Relaxed point defects in NaSbO3 (R-3)

Each is one defect in a periodic cell, named by the atoms that it adds and removes. Nearby atoms may have rearranged, and its site needn't be the most stable one. Unless it was free, the lattice is the bulk crystal's, which may come from another functional.

O in place of one Sb atom (Na12O37Sb11, charge +2, atomic moments summing to 0.8 μB), loosely relaxed in r2SCAN:
60
Lattice="-2.6562 -7.6677 5.3026 -7.9685 1.5335 5.3026 -7.9685 -1.5335 -5.3026" pbc="T T T"
O -9.565 -1.638 -3.547
O -8.364 -2.093 -2.877
O -8.726 -3.03 -1.734
O -9.062 -5.957 -1.528
O -11.673 -1.326 -1.459
O -6.492 -1.292 -1.377
Na -10.736 -3.092 -0.389
Na -5.39 -3.115 -0.441
Na -10.609 -6.065 0.38
Na -2.696 -1.672 0.371
Na -13.253 -1.485 0.436
Na -7.978 -1.461 0.368
O -7.555 -6.081 1.28
O -8.762 -6.995 1.377
O -14.92 -4.343 1.416
O -4.382 -4.402 1.506
O -9.699 -4.306 1.535
O -12.248 -3.268 1.502
O -6.943 -3.27 1.503
O -10.021 -1.574 1.53
O -4.658 -1.614 1.52
O -15.589 -1.462 1.545
O -6.914 0.269 1.503
O -12.565 -6.278 1.578
O -12.346 0.254 1.667
Sb -2.712 -4.663 2.536
Sb -13.253 -4.623 2.508
Sb -8.028 -4.538 2.565
Sb -10.59 0.005 2.572
Sb -5.261 -0.036 2.552
Sb -15.981 -3.231 2.673
Sb -5.324 -3.08 2.712
Sb -13.248 -7.688 2.846
Sb -10.665 -3.036 2.752
Sb -7.977 -7.821 3.042
O -13.93 -6.062 3.741
O -6.395 -4.397 3.73
O -3.648 -3.366 3.747
O -14.309 -3.31 3.675
O -6.192 -7.883 3.834
O -8.462 -6.069 3.797
O -3.258 -6.139 3.783
O -11.726 -4.375 3.768
O -9.011 -3.345 3.81
O -11.276 -1.465 3.783
O -5.905 -1.503 3.767
O -8.981 0.161 3.763
O -11.687 -7.783 4.045
Na -15.903 -6.189 4.743
Na -7.967 -1.617 4.749
Na -5.299 -6.045 4.836
Na -10.52 -6.017 4.887
Na -13.264 -4.667 5.685
Na -7.923 -4.685 5.745
O -6.723 -6.467 6.808
O -12.206 -6.348 6.83
O -9.975 -4.678 6.838
O -9.581 -1.831 6.78
Sb -10.584 -6.176 8.043
O -8.899 -6.42 9.072

O in place of one Sb atom (Na12O37Sb11, charge -2, atomic moments summing to 0.9 μB), loosely relaxed in r2SCAN:
60
Lattice="-2.6562 -7.6677 5.3026 -7.9685 1.5335 5.3026 -7.9685 -1.5335 -5.3026" pbc="T T T"
O -9.884 -1.16 -3.947
O -7.736 -1.612 -3.348
Sb -8.025 -4.467 -2.428
O -8.999 -6.028 -1.578
O -11.715 -1.336 -1.527
O -8.709 -3.188 -1.295
O -6.08 -1.328 -1.219
Na -10.684 -3.073 -0.421
Na -5.243 -3.136 -0.385
Na -7.985 -1.487 -0.047
Na -13.244 -1.512 0.391
Na -2.654 -1.498 0.42
Na -10.667 -6.292 0.5
O -9.519 -8.247 1.441
O -7.505 -6.332 1.522
O -12.733 -6.08 1.485
O -4.338 -4.4 1.54
O -14.989 -4.095 1.509
O -6.922 -3.373 1.521
O -12.233 -3.213 1.548
O -9.946 -1.621 1.539
O -15.268 -1.395 1.496
O -6.977 0.23 1.522
O -9.714 -4.449 1.583
O -4.661 -1.632 1.562
O -12.257 0.187 1.557
Sb -10.564 -0.017 2.542
Sb -5.291 -0.017 2.542
Sb -7.999 -4.69 2.554
Sb -2.634 -4.604 2.561
Sb -13.338 -4.545 2.556
Sb -5.338 -3.108 2.744
Sb -13.214 -7.649 2.781
Sb -10.623 -3.08 2.751
Sb -7.971 -7.819 2.888
O -6.142 -7.857 3.706
O -14.046 -6.019 3.688
O -8.963 0.171 3.749
O -8.586 -6.124 3.801
O -3.262 -6.111 3.758
O -11.723 -4.36 3.788
O -6.39 -4.445 3.773
O -8.939 -3.365 3.773
O -3.664 -3.371 3.793
O -14.254 -3.283 3.81
O -11.175 -1.486 3.799
O -5.963 -1.52 3.76
O -11.729 -7.687 3.895
Na -15.929 -6.191 4.868
Na -10.611 -6.096 4.866
Na -5.313 -6.102 4.872
Na -8 -1.556 4.874
Na -13.349 -4.668 5.727
Na -7.913 -4.542 5.782
O -12.187 -6.336 6.818
O -9.982 -4.645 6.809
O -6.94 -6.311 6.853
O -9.59 -1.683 6.862
Sb -10.593 -6.148 8.025
O -8.941 -6.409 9.076

O in place of one Sb atom (Na12O37Sb11, charge -4, atomic moments summing to 0.9 μB), loosely relaxed in r2SCAN:
60
Lattice="-2.6562 -7.6677 5.3026 -7.9685 1.5335 5.3026 -7.9685 -1.5335 -5.3026" pbc="T T T"
O -9.904 -1.173 -3.957
O -9.05 -6.083 -1.608
O -11.752 -1.338 -1.541
O -8.703 -3.29 -1.269
O -6.102 -1.233 -1.268
Na -5.361 -3.104 -0.439
Na -10.677 -3.019 -0.425
Na -7.993 -1.517 -0.049
Na -13.252 -1.442 0.345
Na -2.638 -1.473 0.441
Na -10.675 -6.253 0.484
O -15.582 -1.565 1.311
O -9.354 -7.686 1.374
O -12.704 -6.072 1.471
O -4.389 -4.347 1.539
O -15.011 -4.191 1.54
O -12.225 0.239 1.466
O -7.034 0.226 1.545
O -7.169 -6.107 1.62
O -9.682 -4.382 1.579
O -12.257 -3.231 1.571
O -6.947 -3.217 1.566
O -9.978 -1.605 1.56
O -4.683 -1.576 1.555
O -14.525 -1.393 2.184
Sb -10.638 0.008 2.547
Sb -5.313 0.058 2.529
Sb -13.341 -4.61 2.581
Sb -7.959 -4.619 2.569
Sb -2.691 -4.615 2.552
Sb -13.154 -7.726 2.727
Sb -8.071 -7.73 2.731
Sb -10.637 -3.071 2.754
Sb -5.345 -3.028 2.753
Sb -16.004 -3.009 2.862
O -6.225 -7.864 3.686
O -14.025 -6.088 3.672
O -3.364 -6.097 3.73
O -8.546 -6.033 3.812
O -11.7 -4.385 3.795
O -6.388 -4.302 3.838
O -8.958 -3.31 3.791
O -3.66 -3.32 3.775
O -11.248 -1.492 3.793
O -5.968 -1.447 3.773
O -9.019 0.159 3.759
O -14.295 -3.433 3.881
O -11.828 -7.72 4.035
Na -10.574 -6.165 4.851
Na -15.92 -6.128 4.902
Na -5.415 -6.125 4.901
Na -7.991 -1.57 4.872
Na -13.263 -4.665 5.697
Na -7.995 -4.512 5.755
O -12.21 -6.336 6.835
O -10.057 -4.659 6.798
O -9.632 -1.75 6.837
O -7.054 -6.21 6.87
Sb -10.65 -6.148 8.045
O -8.995 -6.37 9.084

Na in place of one O atom (Na13O35Sb12, charge +1), loosely relaxed in r2SCAN:
60
Lattice="-2.6562 -7.6677 5.3026 -7.9685 1.5335 5.3026 -7.9685 -1.5335 -5.3026" pbc="T T T"
O -9.74 -1.338 -3.783
Sb -7.996 -1.513 -2.9
O -9.043 -5.895 -1.548
O -8.472 -2.958 -1.544
O -11.662 -1.338 -1.465
Na -10.593 -3.103 -0.456
Na -5.227 -3.324 -0.377
Na -10.681 -6.052 0.365
Na -2.627 -1.611 0.392
Na -13.264 -1.584 0.484
Na -8.097 -1.608 0.478
O -9.694 -7.884 1.236
O -12.269 0.252 1.388
O -12.7 -6.216 1.502
O -7.437 -6.222 1.48
O -4.343 -4.379 1.5
O -14.967 -4.347 1.512
O -9.659 -4.341 1.504
O -12.223 -3.313 1.495
O -6.916 -3.311 1.518
O -15.336 -1.606 1.454
O -10.043 -1.584 1.512
O -4.731 -1.566 1.547
O -6.955 0.189 1.555
Sb -13.29 -4.617 2.532
Sb -8.001 -4.641 2.55
Sb -2.65 -4.618 2.522
Sb -10.659 0.01 2.52
Sb -8.113 -7.766 2.552
Sb -13.299 -7.679 2.746
Sb -15.934 -3.061 2.72
Sb -10.64 -3.069 2.723
Sb -5.33 -3.121 2.737
Sb -5.327 -0.043 2.725
O -11.554 -7.905 3.7
O -6.358 -7.929 3.71
O -8.655 -6.126 3.735
O -3.279 -6.097 3.723
O -14.267 -3.335 3.746
O -3.638 -3.335 3.734
O -11.298 -1.48 3.733
O -9.064 0.201 3.746
O -13.905 -6.098 3.763
O -6.388 -4.459 3.754
O -11.715 -4.372 3.765
O -8.961 -3.329 3.755
O -5.929 -1.567 3.838
Na -15.982 -6.123 4.768
Na -10.726 -6.06 4.834
Na -5.225 -6.132 4.823
Na -7.993 -1.536 4.849
Na -7.919 -7.58 5.279
Na -13.357 -4.677 5.736
Na -7.961 -4.516 5.728
O -12.21 -6.36 6.787
O -9.974 -4.681 6.815
O -9.568 -1.746 6.805
O -6.981 -6.374 6.901
Sb -10.64 -6.157 8.022
O -9.004 -6.43 9.134

Na in place of one O atom (Na13O35Sb12, charge -1), loosely relaxed in r2SCAN:
60
Lattice="-2.6562 -7.6677 5.3026 -7.9685 1.5335 5.3026 -7.9685 -1.5335 -5.3026" pbc="T T T"
O -9.651 -1.255 -3.685
Sb -7.917 -1.577 -2.695
O -9.062 -6.055 -1.603
O -8.798 -3.216 -1.513
O -11.663 -1.317 -1.433
Na -5.251 -3.319 -0.369
Na -10.738 -3.133 -0.404
Na -10.585 -6.113 0.416
Na -8.172 -1.597 0.4
Na -2.443 -1.523 0.41
Na -13.344 -1.445 0.551
O -9.567 -7.913 1.231
O -15.482 -1.717 1.419
O -12.133 0.358 1.356
O -7.417 -6.088 1.525
O -15.005 -4.396 1.516
O -4.405 -4.433 1.517
O -12.283 -3.245 1.519
O -10.071 -1.571 1.522
O -6.855 0.176 1.513
O -12.653 -6.157 1.556
O -9.709 -4.318 1.563
O -6.937 -3.228 1.555
O -4.644 -1.583 1.555
Sb -2.691 -4.695 2.515
Sb -13.336 -4.576 2.546
Sb -8.054 -7.704 2.563
Sb -8.029 -4.556 2.615
Sb -10.599 0.051 2.554
Sb -16.041 -3.111 2.71
Sb -5.321 -3.109 2.737
Sb -10.682 -3.016 2.744
Sb -5.255 -0.038 2.705
Sb -13.25 -7.639 2.818
O -3.279 -6.178 3.711
O -14.331 -3.299 3.731
O -11.336 -1.43 3.744
O -8.9 0.058 3.67
O -5.997 -7.854 3.811
O -13.969 -6.04 3.762
O -6.389 -4.37 3.802
O -11.763 -4.309 3.796
O -3.654 -3.414 3.753
O -8.989 -3.191 3.756
O -5.87 -1.544 3.837
O -11.68 -7.816 3.908
O -8.648 -5.903 3.872
Na -15.982 -6.153 4.811
Na -10.707 -6.01 4.836
Na -5.158 -6.041 4.903
Na -7.905 -1.574 4.888
Na -7.759 -7.55 5.217
Na -7.982 -4.552 5.735
Na -13.385 -4.751 5.757
O -12.125 -6.385 6.769
O -9.979 -4.722 6.789
O -9.655 -1.857 6.759
O -6.91 -6.361 6.907
Sb -10.58 -6.212 7.998
O -8.947 -6.429 9.108

Na in place of one Sb atom (Na13O36Sb11, charge -4), loosely relaxed in r2SCAN:
60
Lattice="-2.6562 -7.6677 5.3026 -7.9685 1.5335 5.3026 -7.9685 -1.5335 -5.3026" pbc="T T T"
O -9.913 -1.205 -3.888
Na -7.964 -1.523 -2.843
O -9.013 -6.027 -1.614
O -11.763 -1.333 -1.49
O -8.604 -3.237 -1.353
O -6.183 -1.215 -1.345
Na -10.59 -3.014 -0.463
Na -5.365 -3.046 -0.474
Na -7.965 -1.548 0.102
Na -2.601 -1.496 0.445
Na -10.625 -6.185 0.456
Na -13.336 -1.494 0.47
O -9.357 -7.668 1.409
O -15.281 -1.815 1.39
O -12.637 -6.14 1.53
O -4.361 -4.351 1.542
O -12.221 -3.275 1.54
O -9.972 -1.605 1.548
O -12.257 0.221 1.501
O -7.021 0.218 1.547
O -7.152 -6.113 1.629
O -15.006 -4.471 1.581
O -9.637 -4.373 1.559
O -6.913 -3.219 1.554
O -4.661 -1.562 1.556
Sb -2.645 -4.606 2.547
Sb -10.634 -0.005 2.545
Sb -13.319 -4.633 2.563
Sb -7.933 -4.598 2.57
Sb -5.319 0.039 2.568
Sb -10.624 -3.084 2.744
Sb -15.935 -2.984 2.729
Sb -5.306 -3.037 2.747
Sb -13.209 -7.716 2.773
Sb -8.023 -7.692 2.75
O -6.212 -7.871 3.704
O -3.335 -6.092 3.735
O -13.94 -6.088 3.767
O -8.537 -6.014 3.813
O -11.659 -4.41 3.781
O -6.352 -4.324 3.821
O -14.213 -3.346 3.778
O -8.933 -3.288 3.772
O -3.628 -3.314 3.775
O -11.252 -1.501 3.775
O -5.96 -1.474 3.766
O -9.023 0.163 3.752
O -11.766 -7.853 3.971
Na -10.594 -6.22 4.818
Na -15.929 -6.125 4.895
Na -5.368 -6.132 4.938
Na -7.947 -1.539 4.922
Na -13.238 -4.631 5.686
Na -8.02 -4.588 5.73
O -12.217 -6.349 6.82
O -10.055 -4.677 6.795
O -9.631 -1.778 6.782
O -7.041 -6.213 6.926
Sb -10.649 -6.15 8.04
O -9.005 -6.378 9.096

Na in place of one Sb atom (Na13O36Sb11, charge -3, atomic moments summing to 0.8 μB), loosely relaxed in r2SCAN:
60
Lattice="-2.6562 -7.6677 5.3026 -7.9685 1.5335 5.3026 -7.9685 -1.5335 -5.3026" pbc="T T T"
O -9.913 -1.209 -3.875
Na -7.962 -1.523 -2.867
O -9.018 -6.021 -1.59
O -11.759 -1.33 -1.494
O -8.587 -3.221 -1.374
O -6.204 -1.204 -1.366
Na -10.592 -3.015 -0.464
Na -5.364 -3.046 -0.474
Na -7.968 -1.544 0.133
Na -2.609 -1.518 0.444
Na -10.632 -6.173 0.456
Na -13.318 -1.497 0.464
O -9.36 -7.673 1.421
O -15.276 -1.822 1.409
O -12.645 -6.152 1.54
O -4.358 -4.35 1.539
O -12.221 -3.275 1.536
O -6.91 -3.221 1.548
O -9.976 -1.601 1.541
O -4.666 -1.56 1.549
O -12.263 0.232 1.513
O -7.02 0.223 1.543
O -7.177 -6.117 1.61
O -14.994 -4.459 1.573
O -9.635 -4.367 1.551
Sb -10.63 -0.008 2.549
Sb -13.303 -4.623 2.566
Sb -7.936 -4.589 2.567
Sb -2.655 -4.61 2.553
Sb -5.326 0.028 2.569
Sb -10.623 -3.079 2.742
Sb -15.934 -3.03 2.742
Sb -5.302 -3.039 2.746
Sb -13.251 -7.702 2.769
Sb -7.992 -7.668 2.751
O -6.221 -7.88 3.725
O -3.331 -6.094 3.746
O -13.932 -6.085 3.775
O -8.54 -6.017 3.805
O -11.657 -4.412 3.779
O -6.353 -4.331 3.811
O -14.219 -3.349 3.782
O -8.936 -3.288 3.77
O -3.625 -3.313 3.777
O -11.254 -1.5 3.773
O -5.958 -1.477 3.77
O -9.024 0.17 3.759
O -11.767 -7.864 3.943
Na -10.593 -6.214 4.822
Na -15.928 -6.134 4.893
Na -5.361 -6.124 4.928
Na -7.955 -1.538 4.911
Na -13.238 -4.624 5.694
Na -8.019 -4.589 5.725
O -12.221 -6.351 6.82
O -10.048 -4.672 6.805
O -9.615 -1.779 6.803
O -7.028 -6.23 6.91
Sb -10.651 -6.147 8.041
O -8.999 -6.38 9.092

Sb in place of one O atom (Na12O35Sb13, charge +1), loosely relaxed in r2SCAN:
60
Lattice="-2.6562 -7.6677 5.3026 -7.9685 1.5335 5.3026 -7.9685 -1.5335 -5.3026" pbc="T T T"
O -9.58 -1.223 -3.711
Sb -7.946 -1.516 -2.642
O -8.801 -3.089 -1.571
O -9.034 -5.998 -1.54
O -11.658 -1.257 -1.463
Na -10.847 -3.142 -0.486
Sb -5.928 -1.282 -0.441
Na -8.485 -1.917 0.403
Na -2.438 -1.476 0.419
Na -10.548 -6.077 0.502
Na -13.295 -1.438 0.487
O -6.665 -0.019 1.17
O -10.273 -1.508 1.416
O -7.433 -5.94 1.472
O -15.042 -4.358 1.51
O -9.691 -4.161 1.476
O -12.337 -3.245 1.499
O -15.373 -1.585 1.541
O -9.546 -7.839 1.562
O -12.628 -6.126 1.573
O -6.878 -3.144 1.591
O -4.411 -4.549 1.686
O -4.397 -1.698 1.689
Sb -13.375 -4.565 2.54
Sb -10.643 0.102 2.458
Sb -2.655 -4.698 2.594
Sb -8.045 -4.399 2.577
Sb -5.151 -0.076 2.554
Sb -7.903 -7.412 2.678
Sb -16.034 -3.071 2.726
Sb -10.75 -2.949 2.687
Sb -13.232 -7.625 2.782
Sb -5.283 -3.129 2.831
O -5.998 -7.578 3.503
O -8.956 0.085 3.591
O -8.687 -5.856 3.734
O -9.063 -3.096 3.714
O -11.377 -1.309 3.699
O -3.207 -6.228 3.76
O -13.944 -6.05 3.771
O -11.797 -4.211 3.807
O -14.358 -3.3 3.751
O -5.842 -1.485 3.792
O -11.615 -7.86 3.874
O -6.474 -4.306 3.852
O -3.652 -3.493 3.877
Na -16.028 -6.212 4.793
Na -10.707 -5.955 4.762
Na -5.192 -5.983 4.899
Na -7.875 -1.547 4.871
Na -12.789 -2.386 4.984
Na -7.934 -4.659 5.749
Na -13.444 -4.864 5.789
O -12.077 -6.449 6.634
O -14.947 -7.206 6.728
O -6.817 -6.388 6.816
O -9.978 -4.712 6.772
O -9.661 -1.817 6.819
Sb -10.619 -6.188 7.936
O -8.943 -6.481 8.869

Sb in place of one O atom (Na12O35Sb13, charge +3), loosely relaxed in r2SCAN:
60
Lattice="-2.6562 -7.6677 5.3026 -7.9685 1.5335 5.3026 -7.9685 -1.5335 -5.3026" pbc="T T T"
O -9.905 -1.338 -3.906
Sb -8.191 -1.591 -3.075
O -8.468 -2.9 -1.596
O -9.013 -5.858 -1.491
O -11.638 -1.258 -1.526
Na -10.613 -3.065 -0.433
Na -5.208 -3.396 -0.288
Na -10.627 -6.009 0.396
Na -2.605 -1.731 0.379
Na -8.064 -1.68 0.519
Na -13.233 -1.575 0.526
O -9.765 -8.045 1.106
O -12.727 -6.185 1.449
O -15.331 -1.62 1.426
O -12.15 0.293 1.353
O -7.536 -6.185 1.546
O -14.936 -4.316 1.529
O -12.177 -3.284 1.504
O -9.645 -4.362 1.625
O -4.322 -4.401 1.577
O -6.88 -3.316 1.6
O -10.001 -1.562 1.57
O -6.974 0.156 1.639
O -4.662 -1.578 1.654
Sb -8.176 -7.853 2.317
Sb -13.262 -4.57 2.527
Sb -2.615 -4.615 2.576
Sb -10.597 0.027 2.581
Sb -13.311 -7.625 2.673
Sb -7.989 -4.587 2.668
Sb -15.912 -3.068 2.747
Sb -5.291 -3.149 2.822
Sb -10.632 -3.035 2.774
Sb -5.349 -0.09 2.807
O -11.508 -7.886 3.515
O -13.895 -6.085 3.723
O -3.193 -6.079 3.812
O -6.373 -4.455 3.836
O -11.726 -4.334 3.798
O -14.25 -3.308 3.762
O -8.961 -3.261 3.825
O -3.599 -3.345 3.801
O -11.336 -1.421 3.753
O -9.029 0.208 3.813
O -6.249 -7.828 3.864
O -5.878 -1.592 3.936
O -8.579 -5.989 4.064
Na -15.945 -6.101 4.632
Na -5.106 -6.029 4.823
Na -10.82 -6.027 4.891
Na -7.947 -1.522 4.884
Sb -7.905 -7.605 5.111
Na -13.39 -4.666 5.807
Na -8.019 -4.385 5.767
O -7.091 -6.473 6.729
O -9.538 -1.759 6.841
O -12.204 -6.31 6.874
O -9.948 -4.687 6.879
Sb -10.619 -6.131 8.098
O -8.961 -6.434 9.181

Sb in place of one O atom (Na12O35Sb13, charge +5), loosely relaxed in r2SCAN:
60
Lattice="-2.6562 -7.6677 5.3026 -7.9685 1.5335 5.3026 -7.9685 -1.5335 -5.3026" pbc="T T T"
O -9.807 -1.304 -3.877
Sb -8.165 -1.644 -2.922
O -9.048 -5.906 -1.488
O -8.452 -2.975 -1.51
O -11.616 -1.228 -1.514
Na -10.64 -3.115 -0.408
Na -5.236 -3.444 -0.343
Sb -5.44 -0.158 0.074
Na -10.602 -6.093 0.421
Na -8.198 -1.658 0.441
Na -2.546 -1.717 0.396
Na -13.268 -1.53 0.653
O -12.715 -6.216 1.438
O -7.355 -5.953 1.364
O -12.196 0.332 1.437
O -14.97 -4.338 1.494
O -4.333 -4.35 1.543
O -12.214 -3.299 1.486
O -15.357 -1.616 1.47
O -10.056 -1.618 1.533
O -9.658 -4.337 1.556
O -6.871 -3.126 1.565
O -4.671 -1.462 1.592
O -6.926 0.138 1.605
O -9.498 -8.031 1.703
Sb -7.786 -7.469 2.406
Sb -13.299 -4.594 2.482
Sb -7.982 -4.427 2.54
Sb -2.64 -4.606 2.568
Sb -10.569 -0.049 2.552
Sb -13.236 -7.624 2.705
Sb -15.933 -3.122 2.757
Sb -10.691 -3.075 2.762
Sb -5.286 -3.121 2.796
Sb -5.337 -0.029 2.903
O -11.518 -7.949 3.651
O -13.913 -6.106 3.694
O -14.264 -3.361 3.742
O -6.395 -7.871 3.787
O -8.526 -6.212 3.772
O -3.259 -6.07 3.806
O -11.753 -4.387 3.763
O -6.421 -4.424 3.76
O -9.009 -3.31 3.814
O -3.617 -3.319 3.777
O -11.333 -1.44 3.752
O -9.036 0.202 3.794
O -5.858 -1.576 3.927
Na -15.914 -6.101 4.643
Na -10.796 -6.042 4.827
Na -5.211 -6.011 4.825
Na -7.952 -1.556 4.898
Na -13.227 -4.633 5.677
Na -8.026 -4.424 5.728
O -7.159 -6.543 6.648
O -12.213 -6.36 6.84
O -9.546 -1.766 6.847
O -9.992 -4.696 6.856
Sb -10.668 -6.101 8.086
O -9.022 -6.392 9.191

Sb in place of one O atom (Na12O35Sb13, charge +7), loosely relaxed in r2SCAN:
60
Lattice="-2.6562 -7.6677 5.3026 -7.9685 1.5335 5.3026 -7.9685 -1.5335 -5.3026" pbc="T T T"
O -9.912 -1.288 -3.879
Sb -8.258 -1.678 -2.966
O -9.032 -5.913 -1.504
O -8.472 -2.997 -1.538
O -11.649 -1.217 -1.441
O -4.044 -0.376 -1.21
Na -5.12 -3.408 -0.419
Na -10.606 -3.119 -0.444
Na -2.544 -1.753 0.334
Na -8.103 -1.598 0.303
Na -10.59 -6.137 0.411
Na -13.271 -1.536 0.747
O -9.951 -1.73 1.428
O -15.4 -1.617 1.428
O -12.658 -6.199 1.514
O -9.655 -4.413 1.499
O -14.93 -4.323 1.491
O -4.296 -4.315 1.504
O -12.195 -3.323 1.47
O -6.77 -3.086 1.456
O -4.649 -1.255 1.458
O -6.792 0.166 1.477
O -7.401 -6.044 1.555
O -12.158 0.347 1.558
O -9.521 -8.096 1.692
Sb -7.949 -4.316 2.365
Sb -10.45 -0.176 2.408
Sb -7.894 -7.578 2.535
Sb -13.288 -4.588 2.514
Sb -2.602 -4.59 2.547
Sb -15.907 -3.124 2.746
Sb -10.677 -3.141 2.716
Sb -13.26 -7.591 2.76
Sb -5.265 -3.192 2.793
Sb -5.35 -0.042 3.002
O -11.545 -8.001 3.651
O -6.47 -4.489 3.673
O -8.955 -3.323 3.719
O -11.236 -1.466 3.662
O -9.049 0.217 3.739
O -13.897 -6.076 3.768
O -3.288 -6.034 3.779
O -11.738 -4.36 3.789
O -14.25 -3.332 3.754
O -3.61 -3.313 3.764
O -5.89 -1.652 3.859
O -8.809 -6.626 4.072
Na -15.938 -6.128 4.666
Na -10.924 -6.093 4.822
Na -5.125 -5.849 4.907
Na -7.966 -1.509 4.888
Sb -7.872 -7.468 5.544
Na -13.287 -4.616 5.692
Na -8.13 -4.234 5.684
O -12.186 -6.386 6.779
O -7.121 -6.252 6.833
O -9.993 -4.698 6.841
O -9.515 -1.787 6.809
Sb -10.698 -6.046 8.075
O -9.11 -6.441 9.209

Sb in place of one O atom (Na12O35Sb13, charge -1), loosely relaxed in r2SCAN:
60
Lattice="-2.6562 -7.6677 5.3026 -7.9685 1.5335 5.3026 -7.9685 -1.5335 -5.3026" pbc="T T T"
O -9.606 -1.209 -3.756
Sb -7.943 -1.532 -2.709
O -8.839 -3.103 -1.639
O -9.038 -5.964 -1.54
O -11.643 -1.273 -1.47
Sb -6.01 -1.645 -0.849
Na -10.713 -3.068 -0.441
Na -2.528 -1.465 0.431
Na -10.594 -6.104 0.475
Na -13.305 -1.384 0.528
Na -8.265 -1.265 0.635
O -15.457 -1.632 1.422
O -10.191 -1.532 1.44
O -9.543 -7.815 1.497
O -12.654 -6.125 1.537
O -7.377 -6.015 1.501
O -15.035 -4.37 1.489
O -9.681 -4.258 1.497
O -12.306 -3.23 1.523
O -6.92 -3.115 1.607
O -6.89 0.252 1.594
O -4.429 -4.498 1.696
O -4.501 -1.595 1.695
Sb -13.363 -4.571 2.529
Sb -10.602 0.084 2.529
Sb -2.68 -4.656 2.619
Sb -7.993 -4.458 2.56
Sb -5.235 0.007 2.63
Sb -7.909 -7.516 2.716
Sb -16.037 -3.064 2.688
Sb -10.674 -2.998 2.686
Sb -13.256 -7.63 2.765
Sb -5.303 -3.049 2.82
O -6.012 -7.643 3.606
O -8.618 -5.888 3.741
O -14.366 -3.348 3.739
O -8.998 -3.176 3.724
O -8.965 0.142 3.731
O -11.639 -7.828 3.812
O -3.234 -6.149 3.833
O -13.945 -6.048 3.757
O -11.751 -4.283 3.785
O -6.419 -4.308 3.839
O -11.173 -1.407 3.761
O -3.648 -3.39 3.859
O -5.879 -1.456 3.851
Na -10.594 -6.063 4.846
Na -15.987 -6.103 4.878
Na -5.256 -6.006 4.917
Na -12.672 -2.492 4.932
Na -7.927 -1.542 4.874
Na -7.987 -4.637 5.727
Na -13.411 -4.951 5.811
O -14.815 -7.18 6.687
O -12.049 -6.431 6.756
O -6.874 -6.337 6.849
O -9.683 -1.823 6.795
O -9.991 -4.663 6.86
Sb -10.554 -6.163 8.084
O -8.882 -6.373 9.133

Sb in place of one O atom (Na12O35Sb13, charge +2, atomic moments summing to 0.8 μB), loosely relaxed in r2SCAN:
60
Lattice="-2.6562 -7.6677 5.3026 -7.9685 1.5335 5.3026 -7.9685 -1.5335 -5.3026" pbc="T T T"
O -9.753 -1.308 -3.797
Sb -8.041 -1.585 -2.885
O -9.043 -5.926 -1.528
O -8.598 -3.03 -1.546
O -11.668 -1.265 -1.536
Na -10.659 -3.07 -0.434
Na -5.249 -3.375 -0.288
Na -10.608 -6.006 0.374
Na -2.514 -1.648 0.436
Na -13.281 -1.562 0.507
Na -8.121 -1.648 0.477
O -9.686 -7.993 0.988
O -15.389 -1.675 1.436
O -12.146 0.303 1.357
O -12.68 -6.183 1.501
O -7.483 -6.076 1.504
O -14.949 -4.352 1.535
O -12.209 -3.274 1.524
O -4.361 -4.421 1.565
O -6.903 -3.255 1.612
O -10.039 -1.563 1.58
O -4.633 -1.606 1.624
O -6.979 0.153 1.593
O -9.67 -4.361 1.651
Sb -8.189 -7.764 2.203
Sb -13.282 -4.577 2.544
Sb -2.649 -4.651 2.55
Sb -10.61 0.032 2.607
Sb -13.253 -7.644 2.73
Sb -7.991 -4.54 2.675
Sb -15.96 -3.094 2.739
Sb -5.333 -0.088 2.723
Sb -5.288 -3.134 2.805
Sb -10.659 -3.026 2.788
O -11.569 -7.866 3.717
O -13.924 -6.089 3.725
O -3.232 -6.115 3.775
O -6.368 -4.421 3.839
O -11.742 -4.327 3.819
O -3.608 -3.371 3.791
O -14.285 -3.326 3.766
O -8.977 -3.224 3.83
O -11.364 -1.412 3.772
O -8.996 0.149 3.782
O -5.868 -1.568 3.896
O -6.097 -7.821 3.964
O -8.562 -5.908 4.097
Na -15.974 -6.145 4.564
Na -10.793 -6.02 4.916
Na -5.08 -5.988 4.903
Na -7.921 -1.528 4.896
Sb -7.854 -7.607 4.971
Na -13.384 -4.675 5.767
Na -8.026 -4.409 5.785
O -7.034 -6.511 6.673
O -9.569 -1.826 6.803
O -12.222 -6.324 6.873
O -9.973 -4.715 6.852
Sb -10.623 -6.166 8.075
O -8.955 -6.453 9.127

Sb in place of one O atom (Na12O35Sb13, charge +4, atomic moments summing to 0.7 μB), loosely relaxed in r2SCAN:
60
Lattice="-2.6562 -7.6677 5.3026 -7.9685 1.5335 5.3026 -7.9685 -1.5335 -5.3026" pbc="T T T"
O -9.82 -1.32 -3.856
Sb -8.117 -1.588 -2.978
O -8.455 -2.936 -1.558
O -9.04 -5.879 -1.502
O -11.613 -1.236 -1.5
Na -10.62 -3.097 -0.411
Na -5.218 -3.436 -0.336
Sb -5.383 -0.113 0.019
Na -10.63 -6.042 0.388
Na -8.159 -1.677 0.448
Na -2.543 -1.701 0.396
Na -13.241 -1.545 0.622
O -9.652 -7.95 1.354
O -15.338 -1.612 1.444
O -12.183 0.316 1.403
O -12.718 -6.205 1.451
O -7.416 -6.083 1.468
O -14.956 -4.328 1.504
O -12.196 -3.3 1.498
O -4.334 -4.368 1.551
O -9.649 -4.345 1.575
O -6.879 -3.212 1.581
O -10.032 -1.597 1.552
O -4.669 -1.487 1.61
O -6.924 0.152 1.616
Sb -7.991 -7.645 2.435
Sb -13.288 -4.585 2.506
Sb -2.631 -4.606 2.559
Sb -7.983 -4.524 2.588
Sb -10.595 -0.015 2.559
Sb -13.237 -7.628 2.711
Sb -15.927 -3.089 2.742
Sb -10.66 -3.064 2.768
Sb -5.295 -3.131 2.801
Sb -5.329 -0.036 2.886
O -11.49 -7.91 3.625
O -13.909 -6.102 3.71
O -6.373 -7.863 3.795
O -8.567 -6.168 3.847
O -3.248 -6.067 3.794
O -11.748 -4.36 3.785
O -6.403 -4.431 3.798
O -14.269 -3.347 3.753
O -8.988 -3.319 3.824
O -3.608 -3.313 3.768
O -11.321 -1.44 3.759
O -9.04 0.215 3.8
O -5.862 -1.576 3.928
Na -15.933 -6.081 4.688
Na -5.189 -6.038 4.824
Na -10.796 -6.025 4.856
Na -7.953 -1.549 4.882
Na -13.307 -4.659 5.734
Na -8.011 -4.424 5.742
O -7.121 -6.527 6.683
O -12.2 -6.352 6.842
O -9.54 -1.768 6.826
O -9.974 -4.692 6.857
Sb -10.651 -6.108 8.086
O -9.001 -6.393 9.19
